Relaxed surfaces of N2CBe (Amm2)

Miller indices refer to the conventional cell with roughly a = 2.5 Å, b = 6.4 Å, c = 4.6 Å. A slab's termination, or an adsorbate's site, needn't be the most stable one. Unless it was free, the lattice is the bulk crystal's, which may come from another functional.

A (010) slab (5 Be, 5 C and 10 N atoms), relaxed in r2SCAN+rVV10:
20
Lattice="2.4635 0 0 0 4.554 0 0 0 26.4325" pbc="T T F"
N 0 0.038 6.678
Be 0 1.666 6.693
N 1.232 2.572 6.682
C 1.232 3.861 6.677
N 1.232 0.304 9.956
C 1.232 1.592 9.955
N 0 2.323 9.955
Be 0 3.951 9.955
N 0 0.046 13.216
Be 0 1.673 13.216
N 1.232 2.58 13.216
C 1.232 3.869 13.216
N 1.232 0.304 16.477
C 1.232 1.592 16.478
N 0 2.323 16.478
Be 0 3.951 16.478
Be 0 1.666 19.74
N 0 0.038 19.755
N 1.232 2.572 19.75
C 1.232 3.861 19.755
